Relaxed structures from a DFT study of these cases:
- the reaction [C4H9S]* + Ru(EtCp)2 → EtCp* + [C4H9S]Ru(EtCp) (Ru(EtCp)2 = bis(ethylcyclopentadienyl)ruthenium) at a full inhibitor layer of butanethiol (bound by BuSH + OH* → C4H9S* + H2O; 2.7 per nm²), less one molecule per cell, on amorphous TiO2 with 4.1 OH per nm²
- the reaction O-H* + Ru(EtCp)2 → O-Ru(EtCp)* + EtCpH (Ru(EtCp)2 = bis(ethylcyclopentadienyl)ruthenium) at a full inhibitor layer of butanethiol (bound by BuSH + OH* → C4H9S* + H2O; 2.7 per nm²), less one molecule per cell, on amorphous TiO2 with 4.1 OH per nm²
- the reaction O-H* + Ru(EtCp)2 → O-Ru(EtCp)* + EtCpH (Ru(EtCp)2 = bis(ethylcyclopentadienyl)ruthenium) at a full inhibitor layer of butanethiol (bound by BuSH + OH* → C4H9S* + H2O; 2.7 per nm²) on amorphous TiO2 with 4.1 OH per nm²
- the reaction [C4H9S]* + Ru(EtCp)2 → EtCp* + [C4H9S]Ru(EtCp) (Ru(EtCp)2 = bis(ethylcyclopentadienyl)ruthenium) at a full inhibitor layer of butanethiol (bound by BuSH + OH* → C4H9S* + H2O; 2.7 per nm²) on amorphous TiO2 with 4.1 OH per nm²
- bis(ethylcyclopentadienyl)ruthenium adsorbed on a full inhibitor layer of butanethiol (bound by BuSH + OH* → C4H9S* + H2O; 2.7 per nm²) on amorphous TiO2 with 4.1 OH per nm²
- bis(ethylcyclopentadienyl)ruthenium adsorbed on a full inhibitor layer of butanethiol (bound by BuSH + OH* → C4H9S* + H2O; 2.7 per nm²), less one molecule per cell, on amorphous TiO2 with 4.1 OH per nm²

They can include metastable forms and reference structures, such as a clean host or a free molecule. Learned potentials proposed many of the starting structures, and made any amorphous part.

A slab (C30H56O71RuS4Ti36), relaxed in r2SCAN+rVV10 with the first 47 atoms held:
198
Lattice="13 0 0 -6.5 11.2583 0 0 0 32.5" pbc="T T F"
O 7.145 3.862 6
O -3.152 5.491 6.403
O 4.19 3.112 6.476
O 3.922 0.177 6.751
Ti 8.773 4.061 6.781
O -2.293 8.465 6.923
O 9.6 2.466 7.042
Ti 5.65 3.967 7.07
Ti -2.344 6.75 7.476
Ti 3.905 1.723 7.724
O 5.365 5.664 7.66
Ti -2.189 10.043 7.885
O -0.652 6.258 7.987
Ti 9.406 1.253 8.396
O 8.118 4.448 8.43
O 4.618 8.38 8.356
O 4.009 11.092 8.418
O 5.609 2.754 8.466
O 7.615 0.843 8.588
O 2.293 1.978 8.579
O -0.467 9.516 8.633
O -3.709 9.711 8.83
Ti 5.281 6.845 9.042
O 4.681 0.531 9.054
O -3.212 6.684 9.059
O 7.301 7.459 9.077
O 1.489 4.777 9.332
O 6.505 10.214 9.358
Ti 4.756 9.804 9.48
Ti 6.247 1.338 9.596
Ti 8.244 5.801 9.605
Ti 0.101 5.889 9.558
Ti -5.105 9.102 9.731
O 9.809 2.031 9.945
O 3.756 6.204 9.909
Ti 1.299 1.832 10.098
Ti 0.307 9.35 10.187
O 2.165 9.78 10.227
O -0.526 1.768 10.281
O 6.402 5.481 10.282
O 0.693 7.411 10.531
Ti 2.87 4.807 10.566
O -1.097 5.112 10.661
O 4.293 3.589 10.766
O 5.373 8.192 10.752
O -0.17 11.157 10.923
O 1.778 0.325 10.963
O 6.789 2.582 11.088
Ti 10.99 1.414 11.198
O 8.912 5.055 11.162
O 1.804 3.085 11.337
O -1.343 8.968 11.333
O 4.388 10.717 11.254
Ti 5.797 4.265 11.45
O -4.415 8.714 11.423
Ti -2.439 4.93 11.84
Ti 2.682 10.121 11.938
O 1.944 5.522 12.1
O 8.814 0.702 12.205
O 10.693 3.041 12.162
O 4.645 5.621 12.313
Ti 1.535 7.311 12.291
O 3.141 8.164 12.334
Ti -2.866 8.555 12.294
Ti 5.089 7.536 12.383
O -2.391 6.76 12.514
O 0.958 9.349 12.451
Ti 2.191 0.084 12.723
Ti 7.482 1.834 12.675
Ti -0.725 10.397 12.678
O -2.687 10.534 12.755
O 6.806 6.95 12.993
O 11.916 1.175 13.061
Ti 1.879 3.394 13.214
O 6.219 3.943 13.353
O 6.265 0.758 13.459
O 5.543 9.001 13.461
O 2.256 1.648 13.561
O -5.527 10.34 13.624
O -2.133 4.746 13.781
Ti -1.453 2.955 13.892
O 0.592 6.956 13.911
O 0.276 3.602 13.97
H 0.329 6.03 14.035
O -3.718 8.183 14.04
Ti 7.345 8.315 14.018
Ti 5.523 10.839 13.979
O 8.31 2.706 14.086
Ti 4.706 5.053 14.136
O -1.009 9.326 14.177
O 3.634 10.518 14.175
O 3.201 4.081 14.255
Ti -2.833 6.437 14.403
O 4.257 6.808 14.507
H 7.205 0.342 14.898
Ti 7.426 4.303 14.998
O 8.621 5.62 14.971
O 10.666 2.43 15.364
Ti -0.261 8.269 15.406
O 7.974 0.358 15.503
O -1.545 6.862 15.52
O 5.912 5.136 15.584
O 1.471 8.887 15.639
O 6.79 7.953 15.681
H -4.645 10.548 15.696
Ti 8.95 1.983 15.825
Ti 2.847 10.016 15.764
H 4.56 2.473 15.88
S 12.707 0.332 16.039
H 2.13 1.82 15.951
H 4.02 0.066 16.102
Ti 5.064 7.372 16.077
O 4.126 8.861 16.401
O 7.978 3.308 16.487
H 0.151 4.412 16.464
C -5.082 11.131 16.506
C 2.261 1.116 16.775
H 1.788 6.405 16.797
H -3.14 8.565 16.768
C 3.741 0.759 16.906
C 4.653 1.976 16.85
H 5.699 1.687 16.987
H -5.154 10.482 17.382
C 0.21 4.214 17.538
H 8.296 6.778 17.535
S -0.889 9.054 17.505
S 9.769 0.43 17.604
H 4.41 2.715 17.619
H 1.916 1.625 17.68
H 0.079 3.138 17.677
H 2.368 4.172 17.656
C -2.638 8.56 17.739
H 3.911 0.213 17.839
C 1.715 6.211 17.876
H -2.249 6.456 17.869
H 0.902 11.208 17.913
H -0.637 4.716 18.012
S 4.517 6.143 17.968
C 1.531 4.715 18.108
H 0.825 6.744 18.234
H -3.096 9.351 18.341
C -2.799 7.216 18.431
H 2.942 7.912 18.439
C 8.733 6.807 18.539
C 8.226 0.206 18.583
C 2.923 6.829 18.569
H 7.724 2.293 18.744
H 9.098 4.675 18.664
H 6.315 9.155 18.701
H 0.245 0.576 18.817
H 8.174 7.572 19.092
H 1.575 4.51 19.185
H 7.506 5.161 19.244
C 8.558 5.451 19.212
H 1.919 10.603 19.229
C 12.58 0.005 19.444
C 7.903 1.441 19.407
H -2.343 7.264 19.426
C 5.848 9.856 19.377
H 2.891 6.614 19.641
H 5.834 0.915 19.668
H 8.766 1.702 20.029
H 3.571 2.079 19.957
H 10.968 2.484 19.976
H 1.858 1.662 20.138
H -3.138 10.877 20.069
H 8.938 5.465 20.237
C 6.68 1.227 20.292
C 11.734 0.568 20.449
H 6.045 3.297 20.384
C 4.857 9.535 20.353
C 2.833 1.634 20.628
H -0.41 2.497 20.626
H 4.468 8.548 20.554
C 11.608 2.029 20.745
C 3.208 0.201 20.984
H 6.871 0.399 20.985
C 4.478 10.746 21.013
C 6.323 2.489 21.066
H -4.06 8.621 21.179
Ru 6.607 10.384 21.35
H 4.174 0.196 21.505
H 2.776 2.265 21.517
H 5.486 2.323 21.746
H 7.173 2.835 21.659
C -4.545 9.336 21.828
C -4.299 10.748 21.832
H 3.748 10.83 21.804
C 11.046 2.339 22.125
H 10.029 1.958 22.236
H 11.014 3.416 22.3
C 7.484 9.037 22.831
C 1.373 0.057 22.855
H 11.66 1.88 22.903
H 1.331 1.1 23.127
H 7.099 8.059 23.07
C -5.877 10.263 23.466
H 6.419 10.374 24.276

A slab (C30H56O71RuS4Ti36), relaxed in r2SCAN+rVV10 with the first 47 atoms held:
198
Lattice="13 0 0 -6.5 11.2583 0 0 0 32.5" pbc="T T F"
O 7.145 3.862 6
O -3.152 5.491 6.403
O 4.19 3.112 6.476
O 3.922 0.177 6.751
Ti 8.773 4.061 6.781
O -2.293 8.465 6.923
O 9.6 2.466 7.042
Ti 5.65 3.967 7.07
Ti -2.344 6.75 7.476
Ti 3.905 1.723 7.724
O 5.365 5.664 7.66
Ti -2.189 10.043 7.885
O -0.652 6.258 7.987
Ti 9.406 1.253 8.396
O 8.118 4.448 8.43
O 4.618 8.38 8.356
O 4.009 11.092 8.418
O 5.609 2.754 8.466
O 7.615 0.843 8.588
O 2.293 1.978 8.579
O -0.467 9.516 8.633
O -3.709 9.711 8.83
Ti 5.281 6.845 9.042
O 4.681 0.531 9.054
O -3.212 6.684 9.059
O 7.301 7.459 9.077
O 1.489 4.777 9.332
O 6.505 10.214 9.358
Ti 4.756 9.804 9.48
Ti 6.247 1.338 9.596
Ti 8.244 5.801 9.605
Ti 0.101 5.889 9.558
Ti -5.105 9.102 9.731
O 9.809 2.031 9.945
O 3.756 6.204 9.909
Ti 1.299 1.832 10.098
Ti 0.307 9.35 10.187
O 2.165 9.78 10.227
O -0.526 1.768 10.281
O 6.402 5.481 10.282
O 0.693 7.411 10.531
Ti 2.87 4.807 10.566
O -1.097 5.112 10.661
O 4.293 3.589 10.766
O 5.373 8.192 10.752
O -0.17 11.157 10.923
O 1.778 0.325 10.963
O 6.791 2.585 11.086
Ti 10.99 1.412 11.197
O 8.91 5.046 11.157
O 4.387 10.717 11.25
O 1.8 3.096 11.322
O -1.337 8.964 11.339
O -4.437 8.733 11.437
Ti 5.797 4.266 11.452
Ti -2.441 4.924 11.834
Ti 2.684 10.121 11.938
O 1.948 5.516 12.108
O 8.821 0.699 12.211
O 10.689 3.036 12.166
O 4.651 5.631 12.322
Ti 1.542 7.315 12.286
O 3.149 8.162 12.342
Ti -2.87 8.555 12.279
Ti 5.102 7.542 12.386
O 0.962 9.342 12.448
O -2.408 6.758 12.495
Ti 2.202 0.089 12.726
Ti 7.488 1.838 12.673
Ti -0.721 10.398 12.687
O -2.679 10.526 12.752
O 6.818 6.963 12.99
O 11.908 1.172 13.073
Ti 1.885 3.426 13.198
O 6.227 3.945 13.349
O 5.572 9.025 13.436
O 6.273 0.764 13.455
O 2.307 1.677 13.501
O -5.503 10.381 13.689
O -2.117 4.753 13.772
Ti -1.458 2.958 13.896
O 0.585 6.962 13.898
O 0.277 3.579 13.956
H 0.304 6.04 14.017
O -3.7 8.197 14.029
Ti 7.366 8.343 13.996
Ti 5.525 10.848 13.999
O 8.314 2.699 14.091
Ti 4.709 5.065 14.147
O -0.973 9.369 14.213
O 3.645 10.498 14.188
O 3.195 4.103 14.264
Ti -2.837 6.44 14.388
O 4.286 6.812 14.548
H 7.234 0.325 14.886
Ti 7.429 4.298 14.992
O 8.622 5.618 14.959
O 10.658 2.448 15.379
Ti -0.236 8.261 15.402
O 8 0.347 15.493
O -1.548 6.876 15.492
O 5.918 5.119 15.59
O 1.501 8.88 15.635
H 2.152 1.549 15.694
H 4.594 2.117 15.657
O 6.826 7.99 15.665
Ti 8.95 1.983 15.837
Ti 2.874 10.006 15.786
H 1.078 5.163 16.046
S 12.605 0.352 16.087
Ti 5.132 7.39 16.112
H -4.86 10.304 16.057
H -2.595 11.05 16.209
O 7.968 3.303 16.487
O 4.149 8.853 16.452
C 2.217 1.049 16.659
C 4.654 1.748 16.686
C -5.235 11.118 16.676
H -3.105 8.409 16.849
C 3.659 0.613 16.894
H 5.677 1.408 16.864
H 0.543 3.737 16.924
C 0.764 4.801 17.031
H 2.226 6.989 17.154
H -0.165 5.312 17.297
H 1.913 1.782 17.412
H 4.46 2.593 17.353
S -0.85 8.958 17.533
H 8.455 6.496 17.591
S 9.71 0.424 17.667
H 2.773 4.542 17.748
H -5.389 10.744 17.69
C -2.575 8.402 17.805
H 0.864 11.072 17.812
H 3.765 0.201 17.904
H -2.069 6.323 17.883
C 1.861 5.069 18.05
S 4.922 6.238 18.106
C 2.154 6.56 18.161
H -0.261 2.04 18.297
H -3.033 9.17 18.434
C 8.111 0.138 18.54
C -2.656 7.036 18.469
H 7.471 2.191 18.604
H 9.428 4.42 18.642
C 8.91 6.525 18.588
H 1.307 7.066 18.641
H 5.351 9.743 18.616
C 3.424 6.917 18.919
H 1.576 4.67 19.029
H 3.541 7.997 19.009
C 8.845 5.141 19.221
H 8.305 7.225 19.174
H 1.792 10.557 19.217
H 5.591 0.627 19.278
C 7.611 1.356 19.298
H 7.817 4.778 19.266
C -0.132 2.09 19.367
H -5.074 9.5 19.378
H -2.187 7.085 19.459
C 5.721 9.764 19.631
H 2.088 1.899 19.663
H 5.481 3.072 19.846
H 3.421 6.491 19.926
C 6.287 1.064 20.002
H 8.362 1.681 20.028
C 7.084 9.647 20.035
C 1.099 2.003 20.09
H 10.766 2.338 20.083
H 9.249 5.155 20.238
C -1.184 2.245 20.317
C 5.677 2.318 20.614
Ru -0.177 0.336 20.667
H 6.44 0.3 20.773
H -3.15 9.081 20.768
C 4.934 9.92 20.811
H 3.86 10.034 20.849
H -3.358 10.816 21.015
H 4.733 2.097 21.116
H 6.349 2.766 21.35
C 0.815 2.106 21.491
C 7.157 9.732 21.462
C -3.318 9.85 21.525
C -0.604 2.253 21.62
C 5.816 9.901 21.937
H -2.454 9.847 22.191
C -4.608 9.59 22.296
H 2.618 1.417 22.372
H -1.145 2.355 22.549
C 1.825 2.138 22.595
H 2.309 3.123 22.606
H -4.577 8.576 22.715
H 5.523 9.989 22.973
H -4.675 10.267 23.152
H 0.696 0.904 23.97
C 1.239 1.852 23.972
H 0.54 2.634 24.274
H 2.023 1.799 24.728

A slab (C30H56O71RuS4Ti36), relaxed in r2SCAN+rVV10 with the first 47 atoms held:
198
Lattice="13 0 0 -6.5 11.2583 0 0 0 32.5" pbc="T T F"
O 7.145 3.862 6
O -3.152 5.491 6.403
O 4.19 3.112 6.476
O 3.922 0.177 6.751
Ti 8.773 4.061 6.781
O -2.293 8.465 6.923
O 9.6 2.466 7.042
Ti 5.65 3.967 7.07
Ti -2.344 6.75 7.476
Ti 3.905 1.723 7.724
O 5.365 5.664 7.66
Ti -2.189 10.043 7.885
O -0.652 6.258 7.987
Ti 9.406 1.253 8.396
O 8.118 4.448 8.43
O 4.618 8.38 8.356
O 4.009 11.092 8.418
O 5.609 2.754 8.466
O 7.615 0.843 8.588
O 2.293 1.978 8.579
O -0.467 9.516 8.633
O -3.709 9.711 8.83
Ti 5.281 6.845 9.042
O 4.681 0.531 9.054
O -3.212 6.684 9.059
O 7.301 7.459 9.077
O 1.489 4.777 9.332
O 6.505 10.214 9.358
Ti 4.756 9.804 9.48
Ti 6.247 1.338 9.596
Ti 8.244 5.801 9.605
Ti 0.101 5.889 9.558
Ti -5.105 9.102 9.731
O 9.809 2.031 9.945
O 3.756 6.204 9.909
Ti 1.299 1.832 10.098
Ti 0.307 9.35 10.187
O 2.165 9.78 10.227
O -0.526 1.768 10.281
O 6.402 5.481 10.282
O 0.693 7.411 10.531
Ti 2.87 4.807 10.566
O -1.097 5.112 10.661
O 4.293 3.589 10.766
O 5.373 8.192 10.752
O -0.17 11.157 10.923
O 1.778 0.325 10.963
O 6.782 2.574 11.099
Ti 10.991 1.417 11.199
O 8.906 5.044 11.158
O 1.804 3.084 11.338
O -1.364 8.976 11.289
O 4.381 10.721 11.254
O -4.396 8.742 11.43
Ti 5.795 4.267 11.453
Ti -2.445 4.932 11.835
Ti 2.679 10.117 11.933
O 1.948 5.522 12.096
O 8.806 0.699 12.217
O 10.693 3.039 12.162
O 4.647 5.626 12.314
Ti 1.532 7.307 12.288
O 3.135 8.17 12.341
Ti -2.843 8.569 12.315
Ti 5.088 7.544 12.386
O 0.946 9.349 12.443
O -2.412 6.76 12.508
Ti -0.736 10.408 12.646
Ti 2.175 0.09 12.727
Ti 7.476 1.828 12.688
O -2.688 10.582 12.733
O 6.797 6.964 12.998
O 11.91 1.177 13.074
Ti 1.868 3.399 13.213
O 6.221 3.945 13.356
O 6.269 0.731 13.476
O 5.53 9.021 13.453
O 2.225 1.653 13.571
O -5.533 10.355 13.66
O -2.162 4.743 13.775
Ti -1.463 2.962 13.898
O 0.581 6.912 13.89
O 0.261 3.626 13.965
H 0.325 5.981 14.004
O -3.745 8.175 14.048
Ti 7.333 8.334 14.024
O -1.119 9.186 14.024
Ti 5.512 10.849 14.004
O 8.293 2.69 14.108
Ti 4.703 5.059 14.138
O 3.199 4.081 14.246
O 3.63 10.534 14.214
Ti -2.865 6.429 14.399
O 4.257 6.808 14.522
H 7.196 0.342 14.909
Ti 7.411 4.291 15.018
O 8.598 5.613 14.987
Ti -0.312 8.247 15.317
O 10.652 2.448 15.374
O 7.955 0.356 15.526
O -1.563 6.832 15.511
O 1.415 8.899 15.543
O 5.896 5.115 15.595
O 6.761 7.984 15.684
Ti 8.946 1.981 15.846
Ti 2.795 10.008 15.767
H -4.647 10.649 15.755
H 2.053 1.922 15.987
S 12.662 0.349 16.082
Ti 5.048 7.395 16.098
H 4.016 0.316 16.242
H 4.374 2.8 16.204
H 0.29 4.942 16.418
O 4.057 8.844 16.44
O 7.971 3.296 16.513
H -3.17 8.502 16.55
C -5.113 11.22 16.558
C 2.165 1.242 16.835
C 3.648 0.954 17.055
C 4.484 2.222 17.124
H 1.905 6.815 17.084
H 5.545 1.996 17.261
S -0.978 9.159 17.337
H -5.164 10.582 17.444
H 0.1 3.535 17.459
C 0.292 4.611 17.461
C -2.727 8.658 17.535
S 9.721 0.412 17.633
H 2.434 4.441 17.627
H 8.178 6.92 17.609
H 1.742 1.754 17.705
H 7.304 0.386 17.944
H 4.179 2.87 17.949
H 3.786 0.373 17.974
H -0.549 5.103 17.957
S 4.66 6.158 18.018
H -2.351 6.595 17.969
H -3.24 9.516 17.972
C 1.613 4.958 18.135
C 1.883 6.458 18.123
C -2.895 7.433 18.417
C 8.163 0.356 18.617
H 1.049 6.983 18.608
C 8.636 7.059 18.595
H 6.104 10.408 18.622
C 3.174 6.886 18.809
H 3.284 7.97 18.815
H 8.949 4.942 18.934
H 1.526 9.489 18.857
H 8.102 7.893 19.068
H 8.165 1.269 19.218
H 11.4 1.954 19.218
H 1.613 4.597 19.172
H 0.138 1.876 19.331
C 8.462 5.792 19.421
H -2.433 7.624 19.393
H 7.406 5.543 19.543
C 1.61 10.376 19.497
H 2.555 1.749 19.742
C 5.86 10.44 19.672
H 3.191 6.539 19.846
H -3.262 10.281 19.767
C -0.778 1.778 19.923
H -0.491 10.623 19.865
H 2.543 10.277 20.064
H 5.714 8.273 20.206
C 12.129 0.373 20.434
H 4.965 1.513 20.358
H 8.903 5.904 20.416
C 0.416 10.42 20.444
H 4.456 3.199 20.478
H 0.065 8.289 20.514
C 5.629 9.307 20.507
H -0.651 3.833 20.589
C 2.852 1.763 20.796
C -3.632 10.413 20.772
C 4.315 2.202 20.9
C -0.808 2.84 21.013
H 0.536 11.254 21.144
C 0.241 9.115 21.208
H 2.21 2.499 21.288
C 2.611 0.416 21.397
Ru -5.738 10.501 21.352
H 11.23 2.85 21.528
H -3.795 8.311 21.529
C -3.902 9.37 21.708
H -0.032 2.657 21.759
H 1.133 8.878 21.794
C 5.249 9.786 21.797
C 5.246 11.215 21.751
H 4.642 2.22 21.942
H -0.611 9.167 21.889
H 11.499 0.611 22.572
C 2.184 0.137 22.735
H 5.003 9.179 22.654
C -4.324 9.98 22.927
H 1.922 0.88 23.475
H -4.596 9.464 23.834

A slab (C16H38O71S4Ti36), relaxed in r2SCAN+rVV10 with the first 47 atoms held:
165
Lattice="13 0 0 -6.5 11.2583 0 0 0 30" pbc="T T F"
O 7.145 3.862 6
O -3.152 5.491 6.403
O 4.19 3.112 6.476
O 3.922 0.177 6.751
Ti 8.773 4.061 6.781
O -2.293 8.465 6.923
O 9.6 2.466 7.042
Ti 5.65 3.967 7.07
Ti -2.344 6.75 7.475
Ti 3.905 1.723 7.724
O 5.365 5.664 7.66
Ti -2.189 10.043 7.885
O -0.652 6.258 7.987
Ti 9.406 1.253 8.396
O 8.118 4.448 8.43
O 4.618 8.38 8.356
O 4.009 11.092 8.418
O 5.609 2.754 8.466
O 7.615 0.843 8.588
O 2.293 1.978 8.579
O -0.467 9.516 8.633
O -3.709 9.711 8.83
Ti 5.281 6.845 9.042
O 4.681 0.531 9.054
O -3.212 6.684 9.059
O 7.301 7.459 9.077
O 1.489 4.777 9.332
O 6.505 10.214 9.357
Ti 4.756 9.804 9.48
Ti 6.247 1.338 9.596
Ti 8.244 5.801 9.605
Ti 0.101 5.889 9.558
Ti -5.105 9.102 9.731
O 9.809 2.031 9.945
O 3.756 6.204 9.909
Ti 1.299 1.832 10.098
Ti 0.307 9.35 10.187
O 2.165 9.78 10.227
O -0.526 1.768 10.281
O 6.402 5.481 10.282
O 0.693 7.411 10.531
Ti 2.87 4.807 10.566
O -1.097 5.112 10.661
O 4.293 3.589 10.766
O 5.373 8.192 10.752
O -0.17 11.157 10.923
O 1.778 0.325 10.963
O 6.786 2.577 11.095
Ti 10.987 1.416 11.196
O 8.906 5.052 11.162
O 1.813 3.076 11.346
O -1.37 8.981 11.286
O 4.387 10.72 11.256
Ti 5.796 4.263 11.447
O -4.393 8.758 11.435
Ti -2.445 4.944 11.837
Ti 2.679 10.124 11.952
O 1.942 5.527 12.088
O 8.808 0.722 12.191
O 10.691 3.05 12.153
O 4.636 5.606 12.305
Ti 1.53 7.303 12.287
O 3.133 8.159 12.318
Ti -2.837 8.577 12.322
Ti 5.077 7.522 12.374
O 0.947 9.36 12.445
O -2.406 6.768 12.519
Ti -0.734 10.415 12.639
Ti 2.153 0.058 12.732
Ti 7.486 1.842 12.683
O -2.691 10.586 12.744
O 6.794 6.945 12.979
O 11.885 1.172 13.075
Ti 1.858 3.351 13.221
O 6.21 3.937 13.356
O 6.282 0.735 13.47
O 5.518 8.98 13.469
O 2.179 1.611 13.598
O -5.554 10.327 13.674
O -2.172 4.752 13.781
Ti -1.481 2.973 13.885
O 0.241 3.623 13.939
O 0.587 6.922 13.904
H 0.347 5.99 14.032
Ti 7.325 8.299 14.028
O -1.121 9.166 14
Ti 5.473 10.819 13.957
O 8.302 2.72 14.1
Ti 4.682 5.027 14.128
O -3.75 8.17 14.055
O 3.562 10.479 14.081
O 3.189 4.042 14.243
Ti -2.862 6.443 14.409
O 4.213 6.783 14.478
H 7.219 0.374 14.861
Ti 7.401 4.308 15.011
O 8.594 5.626 14.979
Ti -0.32 8.262 15.318
O 10.651 2.46 15.376
O 7.98 0.384 15.479
O -1.557 6.846 15.535
O 1.407 8.935 15.546
O 5.869 5.121 15.588
O 6.744 7.901 15.677
Ti 2.8 10.029 15.705
Ti 8.944 2.006 15.843
S 12.52 0.356 16.035
Ti 5.001 7.361 16.045
H -4.732 10.812 16.066
O 4.091 8.878 16.335
H 0.356 4.127 16.355
O 7.95 3.314 16.503
H 1.725 6.28 16.625
C -5.543 10.78 16.798
H 7.194 9.74 16.98
H -2.715 7.579 17.325
H -3.399 9.205 17.337
S -1.001 9.256 17.312
C 0.102 4.223 17.414
H -0.808 4.826 17.478
S 9.687 0.416 17.631
C 1.543 6.281 17.709
H -0.131 3.222 17.783
C -2.634 8.567 17.78
H 7.275 0.176 17.899
H 1.655 1.262 17.854
S 4.333 6.183 17.926
H 0.658 6.908 17.89
C 1.344 0.238 18.085
H 2.155 4.255 18.076
C 1.25 4.863 18.182
H 2.776 8.005 18.184
C 2.728 6.94 18.406
H -4.27 10.98 18.475
C 8.099 0.417 18.573
H 5.628 9.721 18.629
H 12.436 0.902 18.829
H 7.959 1.44 18.93
C 0.253 0.251 19.153
H 1.016 4.893 19.252
C -2.806 8.459 19.286
H -1.88 6.526 19.409
H 1.738 9.679 19.351
H 2.646 6.82 19.49
H -3.835 8.124 19.471
C 6.193 10.129 19.472
H 6.989 9.421 19.719
C 1.66 10.7 19.737
H -0.815 7.855 19.815
H -2.712 9.446 19.754
C -1.837 7.483 19.943
H -0.46 10.583 20.039
H 0.669 0.703 20.059
H 5.51 10.171 20.322
H 2.564 10.887 20.326
C 0.431 10.812 20.632
H 6.825 0.589 20.973
C -2.138 7.269 21.419
H 0.585 8.836 21.519
H -3.123 6.817 21.556
C 0.514 9.88 21.833
H -1.402 6.614 21.889
H -2.13 8.217 21.961
H 1.395 10.104 22.439
H -0.363 9.975 22.474
